Computed properties of Y2In2Se (R-3m)

This crystal was modelled from Y2Ga2Se (R-3m; itself a constructed crystal) by replacing Ga by In.

r2SCAN: meta-GGA DFT (our DFT code), gave the structure
PBEsol: plane-wave DFT (our DFT code), relaxed for itself

Computing times, on virtual CPUs of a shared AMD EPYC server
Method | k-points | One run
r2SCAN (our DFT code) | 10×10×10 | 54 s on 1 CPU
PBEsol (our DFT code) | 10×10×10 | 41 s on 1 CPU
r2SCAN+SOC (our DFT code) | 10×10×10 | 54 s on 2 CPUs
TM (VASP) | 10×10×10 | not given
HSE06 (our DFT code) | 8×8×8 | 28 s on 8 CPUs
HSE12 (our DFT code) | 8×8×8 | 33 s on 8 CPUs
One run is the wall time to compute the 5-atom cell from scratch, at fixed geometry with those k-points, plus any analysis of its bands, orbitals and charges, which differs between methods.

The plasma energy is the unscreened one, from the bands' slopes on the Fermi surface, which was sampled on a fine grid of its own, and not on the k-mesh. It is not the plasmon's energy, which is shifted by transitions between bands. Among metals that have been measured, Drude fits to optical data mostly come within 10% of such values for simple and noble metals. They are up to about 40% lower for transition metals and their compounds, and lower still for strongly correlated ones. The mean over directions is a root mean square. The resistivity is only the part that phonons cause in a perfect, ordered crystal, by the Boltzmann equation with harmonic phonons and no thermal expansion. In tests, half of 74 compounds measured 1.1 to 2 times r2SCAN's value, or 1.2 to 2.1 times PBEsol's, in part from their defects. A quarter measured more, carbides often several times as much, and a few about a third less than was computed. The mean over directions is the inverse of the mean conductivity, and is near a polycrystal's value.

The crystal is trigonal (R-3m). Its primitive cell in extended XYZ format, in Å:
5
Lattice="2.2102 3.8282 0 -2.2102 3.8282 0 0 -2.5521 7.6829" pbc="T T T"
In 0 0 4.331
In 0 5.104 3.351
Se 0 0 0
Y 0 2.552 1.598
Y 0 2.552 6.085

At 0 K, r2SCAN finds no imaginary vibration in a supercell of 320 atoms.

Property | Method and value
Formation energy (eV/atom) | r2SCAN gives −1.087, PBEsol gives −0.952
Volume per atom (Å³) | r2SCAN gives 26.00, PBEsol gives 24.77
Resistivity from phonons at 300 K (mean over directions), in μΩ cm | r2SCAN gives 36.6, PBEsol gives 34.9
Drude plasma energy (mean over directions), in eV | r2SCAN gives 2.90, PBEsol gives 2.92

It has no band gap in r2SCAN, and the states at the Fermi level are mainly Y d. It has none in HSE06 or HSE12 either.